Relaxed structures from a DFT study of an O vacancy near the interface of HfO2/SiO2 on Si(001)

They can include metastable forms and reference structures, such as a clean host or a free molecule. Learned potentials proposed many of the starting structures, and made any amorphous part.

A periodic cell (H4Hf33O129Si122, charge +1, net moment 1 μB), relaxed in HSE06:
288
Lattice="10.8885 0 0 0 10.8885 0 1.0762 -0.3654 37.9438" pbc="T T T"
O 2.831 2.732 0.165
O 8.292 8.123 0.215
Si 4.019 3.842 0.296
Si 9.451 9.258 0.27
Si 1.58 1.724 0.429
Si 1.992 7.05 0.379
Si 4.08 9.395 0.443
Si 7.189 6.969 0.503
Si 7.497 1.795 0.58
Si 9.158 3.577 0.629
Si 2.806 0.057 1.643
Si 0.225 8.143 1.556
Si 8.469 0.018 1.724
Si 5.656 2.776 1.667
Si 3.013 5.464 1.726
Si 8.288 5.39 1.817
Si 5.613 8.193 1.753
Si 0.082 2.763 1.863
Si 4.246 1.391 2.999
Si 9.759 6.806 3.015
Si 1.498 9.541 3.018
Si 1.534 4.17 3.08
Si 4.315 6.812 3.144
Si 7.008 9.582 3.057
Si 9.753 1.306 3.211
Si 6.896 4.114 3.171
Si 5.603 0.041 4.4
Si 2.9 2.757 4.394
Si 2.883 8.204 4.404
Si 8.376 8.182 4.385
Si 0.226 -0.038 4.515
Si 8.316 2.725 4.459
Si 0.188 5.504 4.457
Si 5.617 5.479 4.552
Si 1.573 1.396 5.808
Si 6.939 1.389 5.805
Si 4.218 4.102 5.824
Si 9.697 4.119 5.795
Si 1.531 6.87 5.804
Si 7.025 6.858 5.822
Si 9.698 9.519 5.818
Si 4.25 9.567 5.783
Si 8.326 0.029 7.13
Si 11.067 2.757 7.15
Si 2.916 0.046 7.187
Si 5.589 2.751 7.174
Si 2.877 5.499 7.151
Si 8.359 5.482 7.192
Si 5.628 8.218 7.154
Si 11.057 8.188 7.193
Si 9.677 1.395 8.495
Si 6.957 4.114 8.522
Si 1.523 4.151 8.509
Si 4.251 6.847 8.508
Si 1.526 9.57 8.532
Si 6.983 9.59 8.52
Si 4.255 1.412 8.577
Si 9.702 6.85 8.579
Si 11.012 0.03 9.866
Si 5.652 0.054 9.905
Si 8.311 2.74 9.873
Si 2.875 2.821 9.892
Si 5.598 5.484 9.875
Si 11.073 5.48 9.91
Si 2.911 8.219 9.881
Si 8.325 8.249 9.909
Si 1.464 1.436 11.164
Si 9.663 4.111 11.21
Si 6.932 6.878 11.218
Si 4.3 9.573 11.238
Si 6.993 1.395 11.316
Si 4.255 4.157 11.293
Si 1.546 6.871 11.252
Si 9.658 9.617 11.32
Si 2.915 0.139 12.438
Si 8.331 5.539 12.513
Si 10.943 2.696 12.572
Si 5.623 2.771 12.649
Si 2.912 5.561 12.65
Si 11.07 8.242 12.602
Si 5.627 8.207 12.669
Si 8.29 0.046 12.786
Si 1.47 4.097 13.772
Si 1.598 9.689 13.793
Si 6.991 4.219 13.914
Si 9.68 6.869 13.92
Si 4.239 1.371 13.954
Si 4.2 6.956 14.115
Si 9.622 1.434 14.179
Si 6.949 9.52 14.174
Si 2.602 2.584 15.107
Si 10.88 5.272 15.105
Si 0.508 0.279 15.239
Si 3.236 8.844 15.239
Si 5.879 5.778 15.264
Si 5.054 10.455 15.253
Si 8.528 3.222 15.377
Si 8.197 7.888 15.458
O 1.544 1.469 15.659
O 9.761 4.232 15.774
O 7.012 6.816 15.832
H 0.785 5.938 16.162
O 3.07 3.373 16.457
O 11.213 10.344 16.647
H 5.331 -0.013 16.658
O 5.368 5.04 16.654
O 2.493 8.716 16.728
O 7.663 3.009 16.797
O 8.942 8.15 16.915
Si 1.322 9.463 17.584
Si 2.59 3.462 17.988
O 10.094 6.022 18.031
O 1.068 4.037 18.076
Si 5.117 5.138 18.219
Si 9.821 7.613 18.171
O 11.245 8.364 18.275
Si 7.78 3.192 18.387
O 2.766 2.034 18.69
O 9.287 3.639 18.709
O 3.735 4.441 18.667
Si 10.595 4.648 18.726
O 2.059 10.363 18.71
O 6.57 4.424 18.994
O 7.269 1.88 19.138
Si 2.159 0.836 19.586
O 8.995 7.841 19.571
O 0.643 1.321 19.923
O 6.681 10.244 19.953
O 9.124 0.48 20.314
Si 7.51 0.73 20.28
O 10.897 4.9 20.271
Si 6.568 4.913 20.753
O 3.014 0.618 20.925
Si 10.423 1.093 21.043
O 6.463 6.498 21.025
O 7.954 4.31 21.216
Si 9.191 7.983 21.167
Hf 6.005 8.843 21.169
O 5.274 4.111 21.304
O 3.277 5.761 21.591
O 10.305 8.955 21.637
O 7.119 1.258 21.729
O 4.21 8.202 21.751
O 10.139 2.461 21.93
Hf 9.884 4.492 21.864
O 9.319 6.555 21.968
O 1.606 7.767 22.049
O 7.796 8.473 21.958
Si 3.917 4.381 22.14
O 2.892 3.152 22.182
O 11 0.272 22.316
Si 3.05 7.202 22.28
O 5.467 10.24 22.54
Hf 3.232 1.069 22.856
Hf 0.736 9.246 23.092
O 11.393 4.857 23.175
Hf 7.632 6.635 23.253
O 2.653 9.965 23.291
Hf 6.589 0.828 23.588
O 4.972 1.97 23.61
O 1.621 1.815 23.72
O 6.531 5.023 23.704
O 3.89 4.651 23.779
O 8.938 4.845 23.912
O 5.91 7.574 23.899
Hf 10.482 1.536 23.966
O 8.444 1.954 24.022
O 3.376 7.232 23.956
Hf 4.488 9.178 24.077
Hf 1.934 3.814 24.197
O 11.499 7.799 24.594
O 8.742 7.378 24.741
O 10.703 10.593 24.72
Hf 10.469 6.004 24.759
Hf 7.551 3.598 24.929
Hf 5.089 5.918 24.919
O 6.243 10.085 24.889
O 3.768 0.387 25.099
O 11.063 3.08 25.253
O 1.426 5.474 25.489
O 6.616 1.624 25.588
O 5.658 4.035 25.785
O 2.787 3.001 25.889
Hf 2.191 7.318 25.946
Hf 4.647 2.211 25.982
O 3.746 8.745 25.965
O 6.725 6.235 26.272
O 3.801 6.02 26.459
O 8.646 9.698 26.498
O 9.821 5.983 26.617
O 8.031 3.708 26.84
Hf 8.319 7.534 26.778
O 1.284 9.086 26.835
Hf 10.545 10.416 26.771
Hf 6.831 10.564 26.766
O 1.506 0.759 26.857
Hf 3.047 10.421 26.876
O 9.979 1.45 27.001
Hf 0.984 2.691 27.157
O 4.816 0.621 27.391
O 6.542 8.729 27.581
Hf 6.519 4.805 27.786
O 5.08 3.201 28.025
O 1.956 6.914 28.029
O 9.955 7.888 28.066
O 7.379 1.008 28.203
O 10.425 3.893 28.195
O 2.343 3.743 28.304
Hf 8.903 2.464 28.353
Hf 3.302 5.513 28.451
O 8.005 6.097 28.494
Hf 9.944 5.821 28.775
O 5.219 6.219 28.809
O 2.788 9.663 28.847
O 10.643 10.314 28.848
Hf 0.823 8.492 28.969
Hf 5.695 1.672 29.233
O 0.964 1.85 29.34
O 7.303 3.41 29.371
Hf 5.79 8.196 29.392
O 5.466 10.389 29.712
O 3.776 1.438 29.873
O 11.115 6.891 30.099
O 9.31 1.866 30.244
Hf 2.409 2.919 30.204
O 2.976 5.048 30.35
O 7.383 8.109 30.393
Hf 3.626 10.294 30.503
Hf 10.919 0.47 30.574
O 9.556 4.637 30.743
O 4.407 8.382 30.851
O 0.912 9.332 30.87
O 5.863 2.48 31.226
Hf 7.941 3.224 31.377
O 1.977 0.821 31.588
O 1.089 3.673 31.621
Si 7.74 8.358 31.95
Si 10.607 4.469 31.954
O 3.522 3.338 32.069
O 7.096 4.897 32.085
Hf 11.192 7.833 32.148
O 9.203 7.799 32.186
O 9.905 0.084 32.261
O 2.424 7.177 32.253
O 7.509 9.911 32.297
Si 4.855 2.563 32.515
Hf 2.544 5.153 32.454
O 7.831 1.673 32.583
O 11.27 5.78 32.606
O 3.248 9.806 32.66
O 6.531 7.559 32.78
Si 8.433 0.222 32.911
O 4.287 1.08 32.877
O 4.757 5.917 32.943
Si 2.778 0.442 32.98
Hf 4.086 7.914 32.961
O 9.806 3.562 33.064
Si 6.404 5.903 33.108
O 5.447 3.28 33.851
O 11.193 8.688 33.93
O 1.955 0.742 34.3
O 2.466 5.192 34.41
O 8.269 0.053 34.531
O 7.207 5.799 34.519
Si 10.009 3.406 34.73
O 3.44 7.598 34.804
O 11.529 2.842 35.074
O 8.809 2.477 35.232
O 9.276 7.425 35.247
O 3.501 2.491 35.33
O 9.649 4.875 35.286
Si 1.972 1.908 35.444
Si 5.122 2.762 35.384
Si 2.463 6.44 35.438
Si 10.763 8.112 35.369
O 6.217 1.547 35.515
Si 8.502 6.024 35.489
Si 7.828 1.222 35.557
O 11.846 6.966 35.714
O 5.431 3.763 36.632
O 10.805 9.187 36.613
O 1.873 1.229 36.91
O 2.881 5.895 36.909
O 7.878 5.974 36.985
O 8.167 0.788 37.063
H 10.707 3.626 37.236
H 5.801 9.61 37.179
O 4.067 7.906 37.906

A periodic cell (H4Hf33O129Si122), relaxed in HSE06:
288
Lattice="10.8885 0 0 0 10.8885 0 1.0762 -0.3654 37.9438" pbc="T T T"
O 2.862 2.707 0.163
O 8.326 8.098 0.219
Si 4.038 3.832 0.295
Si 9.469 9.25 0.269
Si 1.6 1.712 0.423
Si 2.011 7.037 0.372
Si 4.111 9.374 0.432
Si 7.206 6.96 0.502
Si 7.513 1.782 0.578
Si 9.181 3.555 0.624
Si 0.249 8.129 1.544
Si 2.831 0.035 1.623
Si 8.486 -0.001 1.716
Si 5.677 2.761 1.662
Si 3.029 5.445 1.716
Si 8.309 5.368 1.801
Si 5.638 8.176 1.752
Si 0.106 2.741 1.859
Si 4.275 1.359 2.982
Si 9.79 6.775 2.996
Si 1.533 9.511 3.001
Si 1.565 4.139 3.069
Si 4.345 6.78 3.13
Si 7.039 9.554 3.05
Si 9.786 1.272 3.196
Si 6.93 4.085 3.16
Si 5.633 0.006 4.384
Si 2.931 2.72 4.375
Si 8.351 2.687 4.437
Si 0.217 5.469 4.437
Si 8.41 8.145 4.367
Si 2.915 8.168 4.385
Si 5.648 5.444 4.535
Si 0.259 10.813 4.494
Si 6.982 1.344 5.779
Si 1.611 1.35 5.785
Si 4.255 4.056 5.801
Si 9.736 4.071 5.771
Si 1.57 6.824 5.779
Si 7.063 6.814 5.8
Si 4.288 9.521 5.761
Si 9.738 9.474 5.794
Si 8.365 -0.023 7.104
Si 0.216 2.706 7.123
Si 5.633 2.702 7.141
Si 2.916 5.45 7.125
Si 5.666 8.168 7.129
Si 2.954 -0.005 7.157
Si 8.397 5.428 7.16
Si 0.208 8.135 7.162
Si 9.721 1.336 8.466
Si 4.311 1.35 8.534
Si 1.57 4.09 8.476
Si 7 4.058 8.489
Si 4.297 6.788 8.483
Si 9.748 6.784 8.539
Si 1.573 9.505 8.496
Si 7.03 9.527 8.49
Si 11.058 -0.044 9.824
Si 8.349 2.679 9.836
Si 2.941 2.758 9.839
Si 5.647 5.422 9.848
Si 5.695 -0.015 9.868
Si 11.118 5.416 9.87
Si 2.956 8.157 9.851
Si 8.369 8.168 9.867
Si 1.547 1.353 11.087
Si 9.705 4.05 11.162
Si 1.597 6.796 11.214
Si 6.984 6.806 11.196
Si 4.356 9.498 11.21
Si 7.034 1.324 11.271
Si 4.311 4.084 11.259
Si 9.71 9.52 11.266
Si 2.971 0.062 12.402
Si 11.027 2.615 12.452
Si 8.378 5.463 12.495
Si 5.676 2.697 12.617
Si 2.97 5.491 12.61
Si 5.673 8.127 12.649
Si 11.119 8.153 12.567
Si 8.331 -0.06 12.702
Si 1.516 4.013 13.685
Si 1.676 9.579 13.746
Si 4.286 1.297 13.923
Si 7.059 4.117 13.892
Si 9.736 6.791 13.906
Si 9.747 1.3 13.992
Si 4.264 6.854 14.102
Si 7.002 9.447 14.141
Si 2.62 2.507 15.044
Si 10.928 5.151 15.05
Si 0.566 0.161 15.166
Si 8.663 2.997 15.197
Si 3.292 8.747 15.224
Si 5.102 10.376 15.221
Si 5.934 5.663 15.271
Si 8.246 7.817 15.44
O 1.577 1.37 15.576
O 9.825 4.07 15.662
O 7.066 6.738 15.746
H 0.834 5.772 16.131
O 3.026 3.341 16.373
O 7.905 2.426 16.531
H 5.382 -0.087 16.622
O 11.229 10.245 16.577
O 5.417 5.018 16.665
O 2.52 8.659 16.699
O 8.931 8.07 16.919
Si 1.307 9.355 17.547
Si 2.66 3.351 17.946
O 10.083 5.912 17.965
Si 7.681 2.944 18.063
O 1.14 3.991 18.129
Si 5.597 4.345 18.121
Si 9.809 7.493 18.167
O 11.241 8.236 18.209
O 2.662 1.848 18.512
O 9.189 3.525 18.48
O 4.034 4.003 18.579
Si 10.526 4.492 18.635
O 1.964 10.235 18.733
O 7.282 1.687 19.003
O 6.093 5.419 19.245
Si 2.064 0.758 19.523
O 9.021 7.739 19.593
O 0.572 1.288 19.896
O 6.636 10.167 19.963
Si 7.476 0.659 20.232
O 10.714 4.752 20.206
O 9.082 0.392 20.347
Si 6.397 5.194 20.815
O 2.937 0.628 20.869
Si 10.359 1.083 21.031
O 7.824 4.561 21.186
Si 9.204 8.012 21.185
Hf 5.994 8.855 21.274
O 5.269 4.198 21.447
O 6.357 6.696 21.444
O 10.362 8.984 21.549
O 7.064 1.262 21.661
O 3.248 5.806 21.661
Hf 9.736 4.504 21.833
O 10.033 2.461 21.893
O 4.153 8.278 21.873
O 7.851 8.586 21.991
O 9.331 6.619 22.061
O 1.556 7.751 22.132
O 2.847 3.195 22.183
Si 3.88 4.418 22.201
O 10.959 0.303 22.323
Si 3.015 7.236 22.359
O 5.414 10.301 22.574
Hf 3.138 1.081 22.781
Hf 0.682 9.274 23.101
O 11.287 4.857 23.153
Hf 7.574 6.665 23.29
O 2.575 10.005 23.27
Hf 6.573 0.886 23.541
O 4.89 1.983 23.586
O 1.565 1.851 23.697
O 6.468 5.054 23.823
Hf 10.422 1.575 23.943
O 3.83 4.655 23.852
O 8.857 4.901 23.947
O 8.398 2.022 24.009
O 3.342 7.259 24.032
O 5.878 7.644 24.02
Hf 4.436 9.23 24.112
Hf 1.838 3.863 24.178
O 11.453 7.869 24.64
Hf 10.417 6.076 24.725
O 10.637 10.646 24.729
O 8.705 7.467 24.768
O 6.207 10.185 24.897
Hf 7.497 3.65 25.01
Hf 5.042 5.964 24.986
O 3.703 0.371 25.057
O 11.002 3.097 25.255
O 6.572 1.71 25.538
O 1.366 5.523 25.458
Hf 4.537 2.225 25.716
O 2.708 3.036 25.886
O 5.58 4.047 25.924
Hf 2.149 7.353 25.998
O 3.704 8.809 26.013
O 6.686 6.306 26.332
O 3.748 6.065 26.5
O 8.602 9.797 26.514
O 9.777 6.035 26.601
Hf 6.817 -0.216 26.758
Hf 8.291 7.612 26.774
Hf 10.522 10.459 26.782
O 1.452 0.804 26.854
O 7.979 3.786 26.909
O 1.274 9.15 26.865
Hf 3.014 10.501 26.903
O 9.925 1.487 27.042
Hf 0.928 2.74 27.156
O 4.688 0.917 27.345
O 6.503 8.851 27.565
Hf 6.502 4.945 27.894
O 9.966 7.964 28.019
O 1.935 6.933 28.059
O 7.257 1.165 28.186
O 10.379 3.945 28.199
O 2.236 3.813 28.313
Hf 8.865 2.527 28.379
O 4.905 3.696 28.456
Hf 3.366 5.5 28.483
O 8.017 6.201 28.544
Hf 9.948 5.889 28.741
O 5.207 6.421 28.843
O 2.769 9.743 28.866
O 10.62 10.356 28.863
Hf 0.825 8.538 28.97
Hf 5.591 1.904 29.205
O 0.918 1.897 29.358
O 7.292 3.493 29.411
Hf 5.764 8.358 29.392
O 5.398 10.508 29.65
O 3.724 1.532 29.898
O 11.06 6.962 30.106
Hf 2.354 2.999 30.198
O 9.264 1.894 30.264
O 2.892 5.13 30.369
O 7.37 8.234 30.381
Hf 3.6 10.389 30.52
Hf 10.889 0.511 30.578
O 9.54 4.665 30.766
O 4.41 8.507 30.897
O 0.904 9.381 30.878
O 5.854 2.51 31.247
Hf 7.926 3.262 31.399
O 1.939 0.868 31.604
O 1.067 3.709 31.663
Si 7.714 8.428 31.944
Si 10.586 4.513 31.976
O 3.515 3.412 32.056
O 7.073 4.939 32.097
Hf 11.163 7.885 32.138
O 9.175 7.869 32.194
O 9.881 0.114 32.272
O 2.403 7.235 32.258
O 7.467 9.973 32.323
Si 4.827 2.615 32.514
Hf 2.521 5.21 32.455
O 7.823 1.728 32.634
O 11.246 5.834 32.612
O 3.208 9.859 32.698
O 6.515 7.609 32.767
Si 8.415 0.267 32.926
O 4.242 1.138 32.878
Si 2.736 0.491 32.993
O 4.737 5.975 32.95
Hf 4.059 7.976 32.963
O 9.791 3.607 33.095
Si 6.384 5.96 33.104
O 5.425 3.314 33.858
O 11.183 8.719 33.938
O 1.917 0.792 34.314
O 2.446 5.225 34.415
O 8.273 0.081 34.547
O 7.189 5.854 34.518
Si 9.995 3.444 34.752
O 3.422 7.637 34.819
O 11.517 2.889 35.105
O 3.489 2.524 35.347
O 8.804 2.509 35.27
O 9.631 4.911 35.309
O 9.263 7.461 35.258
Si 5.113 2.787 35.384
Si 2.452 6.471 35.439
Si 10.756 8.138 35.37
O 6.21 1.572 35.518
Si 1.958 1.95 35.459
Si 8.483 6.062 35.489
Si 7.821 1.248 35.565
O 11.835 6.993 35.732
O 5.436 3.78 36.637
O 10.802 9.21 36.62
O 1.873 1.247 36.916
O 2.876 5.899 36.901
O 7.858 5.998 36.984
O 8.155 0.789 37.067
H 10.734 3.606 37.235
H 5.837 9.581 37.167
O 4.103 7.879 37.903
